Relaxed surfaces of CuS (P63/mmc)

Miller indices refer to the conventional cell with roughly a = 3.8 Å, c = 16.4 Å. A slab's termination, or an adsorbate's site, needn't be the most stable one. Unless it was free, the lattice is the bulk crystal's, which may come from another functional.

A (11-20) slab with Cl added as an adsorbate (1 Cl, 30 Cu and 30 S atoms), relaxed in r2SCAN with the first 36 atoms held:
61
Lattice="6.5313 0 0 0 16.339 0 0 0 21.6818" pbc="T T F"
S 1.356 4.085 5.354
S 5.176 12.254 5.354
S 3.297 1.023 5.885
S 3.297 7.146 5.885
S 3.234 9.193 5.885
S 3.234 15.316 5.885
Cu 1.322 2.02 6.255
Cu 1.322 6.149 6.255
Cu 5.209 10.189 6.255
Cu 5.209 14.319 6.255
Cu 6.09 4.085 6.519
Cu 0.441 12.254 6.519
Cu 2.013 4.085 7.56
Cu 4.519 12.254 7.56
S 6.517 1.057 7.718
Cu 4.351 1.772 7.71
S 4.286 4.085 7.706
Cu 4.351 6.397 7.71
S 6.517 7.112 7.718
S 0.014 9.227 7.718
Cu 2.181 9.942 7.71
S 2.245 12.254 7.706
Cu 2.181 14.567 7.71
S 0.014 15.282 7.718
S 3.266 1.051 9.591
Cu 1.089 1.749 9.591
S 1.089 4.085 9.591
Cu 5.443 4.085 9.591
Cu 1.089 6.42 9.591
S 3.266 7.119 9.591
S 3.266 9.22 9.591
Cu 5.443 9.919 9.591
Cu 1.089 12.254 9.591
S 5.443 12.254 9.591
Cu 5.443 14.59 9.591
S 3.266 15.288 9.591
S 4.159 4.076 11.426
S 6.517 7.128 11.402
S 0.014 9.211 11.402
S 2.373 12.263 11.426
S 0.001 1.06 11.485
Cu 4.376 1.775 11.469
Cu 4.375 6.38 11.459
Cu 2.157 9.959 11.459
Cu 2.156 14.564 11.469
S 6.53 15.279 11.485
Cu 1.885 4.29 11.682
Cu 4.646 12.048 11.682
Cu 5.955 4.165 12.62
Cu 0.576 12.174 12.62
Cu 1.34 2.106 12.934
Cu 5.191 14.233 12.934
S 3.211 7.165 13.204
S 3.32 9.174 13.204
S 3.302 1.025 13.284
Cu 1.021 6.504 13.344
Cu 5.511 9.835 13.344
S 3.229 15.314 13.284
S 1.205 4.21 13.809
S 5.326 12.129 13.809
Cl 0 8.169 14.65

A (11-20) slab with Cl added as an adsorbate (1 Cl, 30 Cu and 30 S atoms), relaxed in r2SCAN with the first 36 atoms held:
61
Lattice="6.5313 0 0 0 16.339 0 0 0 21.6818" pbc="T T F"
S 1.356 4.085 5.354
S 5.176 12.254 5.354
S 3.297 1.023 5.885
S 3.297 7.146 5.885
S 3.234 9.193 5.885
S 3.234 15.316 5.885
Cu 1.322 2.02 6.255
Cu 1.322 6.149 6.255
Cu 5.209 10.189 6.255
Cu 5.209 14.319 6.255
Cu 6.09 4.085 6.519
Cu 0.441 12.254 6.519
Cu 2.013 4.085 7.56
Cu 4.519 12.254 7.56
S 6.517 1.057 7.718
Cu 4.351 1.772 7.71
S 4.286 4.085 7.706
Cu 4.351 6.397 7.71
S 6.517 7.112 7.718
S 0.014 9.227 7.718
Cu 2.181 9.942 7.71
S 2.245 12.254 7.706
Cu 2.181 14.567 7.71
S 0.014 15.282 7.718
S 3.266 1.051 9.591
Cu 1.089 1.749 9.591
S 1.089 4.085 9.591
Cu 5.443 4.085 9.591
Cu 1.089 6.42 9.591
S 3.266 7.119 9.591
S 3.266 9.22 9.591
Cu 5.443 9.919 9.591
Cu 1.089 12.254 9.591
S 5.443 12.254 9.591
Cu 5.443 14.59 9.591
S 3.266 15.288 9.591
S 0.004 1.063 11.468
Cu 4.354 1.771 11.45
Cu 2.16 4.085 11.538
S 4.385 4.085 11.511
Cu 4.354 6.399 11.45
S 0.004 7.106 11.468
S 0.007 9.212 11.464
Cu 2.167 9.942 11.455
S 2.263 12.254 11.466
Cu 2.167 14.567 11.455
S 0.007 15.296 11.464
Cu 4.536 12.254 11.627
Cu 0.451 12.254 12.642
Cu 1.438 2.006 12.894
Cu 1.438 6.163 12.894
Cu 5.217 10.188 12.934
Cu 5.217 14.32 12.934
S 3.349 1.009 13.309
S 3.349 7.16 13.309
S 3.234 9.203 13.274
S 3.234 15.305 13.274
S 0.919 4.085 13.414
Cu 5.287 4.085 13.544
S 5.201 12.254 13.828
Cl 3.903 4.085 15.149

A (11-20) slab with OH added as an adsorbate (30 Cu, 1 H, 1 O and 30 S atoms), relaxed in r2SCAN with the first 36 atoms held:
62
Lattice="6.5313 0 0 0 16.339 0 0 0 21.6818" pbc="T T F"
S 1.356 4.085 5.354
S 5.176 12.254 5.354
S 3.297 1.023 5.885
S 3.297 7.146 5.885
S 3.234 9.193 5.885
S 3.234 15.316 5.885
Cu 1.322 2.02 6.255
Cu 1.322 6.149 6.255
Cu 5.209 10.189 6.255
Cu 5.209 14.319 6.255
Cu 6.09 4.085 6.519
Cu 0.441 12.254 6.519
Cu 2.013 4.085 7.56
Cu 4.519 12.254 7.56
S 6.517 1.057 7.718
Cu 4.351 1.772 7.71
S 4.286 4.085 7.706
Cu 4.351 6.397 7.71
S 6.517 7.112 7.718
S 0.014 9.227 7.718
Cu 2.181 9.942 7.71
S 2.245 12.254 7.706
Cu 2.181 14.567 7.71
S 0.014 15.282 7.718
S 3.266 1.051 9.591
Cu 1.089 1.749 9.591
S 1.089 4.085 9.591
Cu 5.443 4.085 9.591
Cu 1.089 6.42 9.591
S 3.266 7.119 9.591
S 3.266 9.22 9.591
Cu 5.443 9.919 9.591
Cu 1.089 12.254 9.591
S 5.443 12.254 9.591
Cu 5.443 14.59 9.591
S 3.266 15.288 9.591
Cu 4.388 1.737 11.435
Cu 4.326 6.396 11.442
S 0.001 7.124 11.427
S 0.018 9.217 11.443
S 0.008 1.025 11.453
S 4.376 4.038 11.538
Cu 2.178 9.938 11.486
S 2.243 12.246 11.475
Cu 2.19 14.557 11.468
S 0.017 15.257 11.461
Cu 2.13 4.167 11.614
Cu 4.516 12.226 11.617
Cu 0.441 12.215 12.666
Cu 1.435 1.951 12.852
Cu 5.171 10.14 12.903
Cu 5.225 14.275 12.93
Cu 5.457 4.901 13.219
S 3.163 7.095 13.238
S 3.357 0.988 13.28
Cu 1.115 6.367 13.326
S 3.196 9.154 13.322
S 3.255 15.282 13.294
S 1.003 3.967 13.495
S 5.171 12.2 13.821
O 6.069 6.2 14.487
H 5.475 6.958 14.516

A (11-20) slab with OH added as an adsorbate (30 Cu, 1 H, 1 O and 30 S atoms), relaxed in r2SCAN with the first 36 atoms held:
62
Lattice="6.5313 0 0 0 16.339 0 0 0 21.6818" pbc="T T F"
S 1.356 4.085 5.354
S 5.176 12.254 5.354
S 3.297 1.023 5.885
S 3.297 7.146 5.885
S 3.234 9.193 5.885
S 3.234 15.316 5.885
Cu 1.322 2.02 6.255
Cu 1.322 6.149 6.255
Cu 5.209 10.189 6.255
Cu 5.209 14.319 6.255
Cu 6.09 4.085 6.519
Cu 0.441 12.254 6.519
Cu 2.013 4.085 7.56
Cu 4.519 12.254 7.56
S 6.517 1.057 7.718
Cu 4.351 1.772 7.71
S 4.286 4.085 7.706
Cu 4.351 6.397 7.71
S 6.517 7.112 7.718
S 0.014 9.227 7.718
Cu 2.181 9.942 7.71
S 2.245 12.254 7.706
Cu 2.181 14.567 7.71
S 0.014 15.282 7.718
S 3.266 1.051 9.591
Cu 1.089 1.749 9.591
S 1.089 4.085 9.591
Cu 5.443 4.085 9.591
Cu 1.089 6.42 9.591
S 3.266 7.119 9.591
S 3.266 9.22 9.591
Cu 5.443 9.919 9.591
Cu 1.089 12.254 9.591
S 5.443 12.254 9.591
Cu 5.443 14.59 9.591
S 3.266 15.288 9.591
S 0.027 9.212 11.434
Cu 2.155 9.948 11.429
S 6.514 1.053 11.463
Cu 4.348 1.789 11.478
S 4.262 4.111 11.463
S 6.472 7.085 11.453
S 2.233 12.249 11.492
Cu 2.188 14.572 11.475
S 0.015 15.276 11.462
Cu 1.994 4.093 11.63
Cu 4.268 6.448 11.584
Cu 4.514 12.244 11.623
Cu 6.072 4.095 12.638
Cu 0.44 12.252 12.698
Cu 1.318 2.014 12.926
Cu 1.283 6.158 12.926
Cu 5.299 10.198 12.92
Cu 5.213 14.312 12.927
S 3.3 9.174 13.222
S 3.297 1.026 13.301
S 3.239 15.315 13.304
S 3.228 7.126 13.493
S 1.328 4.079 13.824
S 5.155 12.238 13.845
O 2.487 9.811 14.515
H 3.14 10.073 15.18

A (11-20) slab (30 Cu and 30 S atoms), relaxed in r2SCAN with the first 36 atoms held:
60
Lattice="6.5313 0 0 0 16.339 0 0 0 21.6818" pbc="T T F"
S 1.356 4.085 5.354
S 5.176 12.254 5.354
S 3.297 1.023 5.885
S 3.297 7.146 5.885
S 3.234 9.193 5.885
S 3.234 15.316 5.885
Cu 1.322 2.02 6.255
Cu 1.322 6.149 6.255
Cu 5.209 10.189 6.255
Cu 5.209 14.319 6.255
Cu 6.09 4.085 6.519
Cu 0.441 12.254 6.519
Cu 2.013 4.085 7.56
Cu 4.519 12.254 7.56
S 6.517 1.057 7.718
Cu 4.351 1.772 7.71
S 4.286 4.085 7.706
Cu 4.351 6.397 7.71
S 6.517 7.112 7.718
S 0.014 9.227 7.718
Cu 2.181 9.942 7.71
S 2.245 12.254 7.706
Cu 2.181 14.567 7.71
S 0.014 15.282 7.718
S 3.266 1.051 9.591
Cu 1.089 1.749 9.591
S 1.089 4.085 9.591
Cu 5.443 4.085 9.591
Cu 1.089 6.42 9.591
S 3.266 7.119 9.591
S 3.266 9.22 9.591
Cu 5.443 9.919 9.591
Cu 1.089 12.254 9.591
S 5.443 12.254 9.591
Cu 5.443 14.59 9.591
S 3.266 15.288 9.591
S 6.516 1.058 11.462
Cu 4.346 1.766 11.474
S 4.271 4.082 11.466
Cu 4.352 6.399 11.474
S 6.518 7.115 11.466
S 0.015 9.229 11.463
Cu 2.185 9.937 11.476
S 2.253 12.253 11.47
Cu 2.183 14.569 11.474
S 0.015 15.283 11.465
Cu 2.007 4.087 11.625
Cu 4.525 12.255 11.624
Cu 6.082 4.11 12.642
Cu 0.446 12.257 12.653
Cu 1.321 2.02 12.928
Cu 1.326 6.155 12.929
Cu 5.21 10.189 12.928
Cu 5.209 14.321 12.929
S 3.295 1.023 13.304
S 3.302 7.144 13.305
S 3.237 9.192 13.304
S 3.232 15.315 13.303
S 1.338 4.087 13.825
S 5.186 12.256 13.827

A (0001) slab with Cl added as an adsorbate (1 Cl, 18 Cu and 18 S atoms), relaxed in r2SCAN with the first 18 atoms held:
37
Lattice="0 6.5313 0 -5.6563 3.2657 0 0 0 28.1433" pbc="T T F"
S -1.885 1.089 5.802
Cu -3.771 2.177 5.831
Cu 0 2.177 5.831
S -3.771 4.354 5.802
S 0 4.354 5.802
Cu -1.885 5.443 5.831
Cu -1.885 1.089 8.079
Cu -3.771 4.354 8.079
Cu 0 4.354 8.079
S 0 0 8.86
S -1.885 3.266 8.86
S -3.771 6.531 8.86
S 0 0 10.955
S -1.885 3.266 10.955
S -3.771 6.531 10.955
Cu -3.771 2.177 11.654
Cu 0 2.177 11.654
Cu -1.885 5.443 11.654
Cu -1.888 1.09 13.967
S -3.768 2.175 14.023
S -0.004 2.186 13.989
Cu -3.777 4.353 13.984
Cu -0.002 4.36 13.984
S -1.895 5.442 13.989
Cu 0 2.252 16.312
Cu -1.95 5.406 16.312
Cu -3.712 2.143 16.364
S -0.027 0.015 16.826
S -1.86 3.285 17.141
S -3.775 6.499 17.141
S -0.009 0.005 18.892
S -1.791 3.313 19.285
S -3.765 6.425 19.285
Cu -1.879 1.085 19.423
Cu -3.816 4.19 19.852
Cu -5.536 7.741 19.852
Cl -4.582 2.646 21.56

A (0001) slab with Cl added as an adsorbate (1 Cl, 18 Cu and 18 S atoms), relaxed in r2SCAN with the first 18 atoms held:
37
Lattice="0 6.5313 0 -5.6563 3.2657 0 0 0 28.1433" pbc="T T F"
S -1.885 1.089 5.802
Cu -3.771 2.177 5.831
Cu 0 2.177 5.831
S -3.771 4.354 5.802
S 0 4.354 5.802
Cu -1.885 5.443 5.831
Cu -1.885 1.089 8.079
Cu -3.771 4.354 8.079
Cu 0 4.354 8.079
S 0 0 8.86
S -1.885 3.266 8.86
S -3.771 6.531 8.86
S 0 0 10.955
S -1.885 3.266 10.955
S -3.771 6.531 10.955
Cu -3.771 2.177 11.654
Cu 0 2.177 11.654
Cu -1.885 5.443 11.654
S -3.762 2.172 13.992
Cu -3.761 4.351 14.019
S -5.648 5.437 13.992
S -1.876 5.438 14.005
Cu -5.646 7.614 14.026
Cu -1.877 7.613 14.019
Cu -0.008 2.207 16.312
Cu -1.926 5.466 16.332
Cu -3.801 8.701 16.312
S -0.012 0.022 17.015
S -1.911 3.265 17.015
S -3.806 6.551 17.089
S -1.867 3.283 19.128
S -0.006 6.506 19.128
S -3.841 6.572 19.236
Cu -3.776 4.364 19.48
Cu -1.897 7.619 19.48
Cu -5.653 7.618 19.96
Cl -0.897 4.872 21.871

A (0001) slab with Cl added as an adsorbate (1 Cl, 18 Cu and 18 S atoms), relaxed in r2SCAN with the first 18 atoms held:
37
Lattice="0 6.5313 0 -5.6563 3.2657 0 0 0 28.1433" pbc="T T F"
S -1.885 1.089 5.802
Cu -3.771 2.177 5.831
Cu 0 2.177 5.831
S -3.771 4.354 5.802
S 0 4.354 5.802
Cu -1.885 5.443 5.831
Cu -1.885 1.089 8.079
Cu -3.771 4.354 8.079
Cu 0 4.354 8.079
S 0 0 8.86
S -1.885 3.266 8.86
S -3.771 6.531 8.86
S 0 0 10.955
S -1.885 3.266 10.955
S -3.771 6.531 10.955
Cu -3.771 2.177 11.654
Cu 0 2.177 11.654
Cu -1.885 5.443 11.654
Cu -1.888 1.09 14.036
S -3.771 2.177 14.04
S 0 2.177 13.98
Cu -3.771 4.352 14.036
S -1.885 5.443 13.98
Cu -5.654 7.621 14.036
Cu 0 2.177 16.284
Cu -1.885 5.443 16.284
Cu -3.771 2.177 16.373
S -0.045 0.026 17.046
S -1.84 3.292 17.046
S -3.771 6.479 17.046
S -0.135 0.078 19.151
S -1.751 3.343 19.151
S -3.771 6.376 19.151
Cu -2.053 1.185 19.71
Cu -3.771 4.161 19.71
Cu -5.489 7.717 19.71
Cl -3.771 2.177 21.432

A (0001) slab with OH added as an adsorbate (18 Cu, 1 H, 1 O and 18 S atoms), relaxed in r2SCAN with the first 18 atoms held:
38
Lattice="0 6.5313 0 -5.6563 3.2657 0 0 0 28.1433" pbc="T T F"
S -1.885 1.089 5.802
Cu -3.771 2.177 5.831
Cu 0 2.177 5.831
S -3.771 4.354 5.802
S 0 4.354 5.802
Cu -1.885 5.443 5.831
Cu -1.885 1.089 8.079
Cu -3.771 4.354 8.079
Cu 0 4.354 8.079
S 0 0 8.86
S -1.885 3.266 8.86
S -3.771 6.531 8.86
S 0 0 10.955
S -1.885 3.266 10.955
S -3.771 6.531 10.955
Cu -3.771 2.177 11.654
Cu 0 2.177 11.654
Cu -1.885 5.443 11.654
Cu -1.915 1.106 14.007
S -3.793 2.19 14.027
S -0.028 2.199 13.981
Cu -3.8 4.368 14.035
Cu -0.027 4.373 14.035
S -1.918 5.456 13.981
Cu -1.958 5.399 16.293
Cu -5.654 5.528 16.293
Cu -3.711 2.143 16.365
S -0.038 0.022 16.824
S -1.854 3.293 17.149
S -3.778 6.491 17.149
S -0.061 0.035 18.878
S -1.745 3.342 19.298
S -3.767 6.372 19.298
Cu -1.932 1.115 19.393
Cu -3.822 4.126 19.854
Cu -5.485 7.779 19.854
O -4.446 2.567 21.074
H -4.579 2.644 22.023

A (0001) slab with OH added as an adsorbate (18 Cu, 1 H, 1 O and 18 S atoms), relaxed in r2SCAN with the first 18 atoms held:
38
Lattice="0 6.5313 0 -5.6563 3.2657 0 0 0 28.1433" pbc="T T F"
S -1.885 1.089 5.802
Cu -3.771 2.177 5.831
Cu 0 2.177 5.831
S -3.771 4.354 5.802
S 0 4.354 5.802
Cu -1.885 5.443 5.831
Cu -1.885 1.089 8.079
Cu -3.771 4.354 8.079
Cu 0 4.354 8.079
S 0 0 8.86
S -1.885 3.266 8.86
S -3.771 6.531 8.86
S 0 0 10.955
S -1.885 3.266 10.955
S -3.771 6.531 10.955
Cu -3.771 2.177 11.654
Cu 0 2.177 11.654
Cu -1.885 5.443 11.654
Cu -1.895 1.159 14.026
S -3.778 2.247 14.005
S -0.009 2.247 13.991
Cu -3.78 4.426 14.039
Cu -0.006 4.425 14.031
S -1.892 5.511 13.993
Cu -5.64 5.422 16.306
Cu -1.903 5.424 16.306
Cu -3.775 8.663 16.327
S -1.879 3.249 17.023
S -0.011 6.518 17.024
S -3.773 6.494 17.072
S -5.623 3.29 19.141
S -1.903 3.288 19.129
S -3.765 6.449 19.23
Cu -5.639 7.621 19.437
Cu -1.892 7.622 19.441
Cu -3.791 4.417 20.028
O -3.65 3.344 21.529
H -4.036 3.716 22.327

A (0001) slab (18 Cu and 18 S atoms), relaxed in r2SCAN with the first 18 atoms held:
36
Lattice="0 6.5313 0 -5.6563 3.2657 0 0 0 28.1433" pbc="T T F"
S -1.885 1.089 5.802
Cu -3.771 2.177 5.831
Cu 0 2.177 5.831
S -3.771 4.354 5.802
S 0 4.354 5.802
Cu -1.885 5.443 5.831
Cu -1.885 1.089 8.079
Cu -3.771 4.354 8.079
Cu 0 4.354 8.079
S 0 0 8.86
S -1.885 3.266 8.86
S -3.771 6.531 8.86
S 0 0 10.955
S -1.885 3.266 10.955
S -3.771 6.531 10.955
Cu -3.771 2.177 11.654
Cu 0 2.177 11.654
Cu -1.885 5.443 11.654
S -3.778 2.181 13.991
S -0.006 2.18 13.99
S -1.891 5.447 13.99
Cu -1.893 1.093 14.087
Cu -3.777 4.358 14.102
Cu -0.007 4.357 14.102
Cu -3.758 2.17 16.297
Cu -5.64 5.433 16.298
Cu -1.869 5.433 16.298
S -5.641 3.257 17.048
S -1.87 3.258 17.045
S -3.756 6.522 17.045
S -5.645 3.259 19.222
S -1.877 3.259 19.218
S -3.761 6.528 19.218
Cu -1.873 1.081 19.417
Cu -3.761 4.35 19.421
Cu -5.648 7.613 19.421
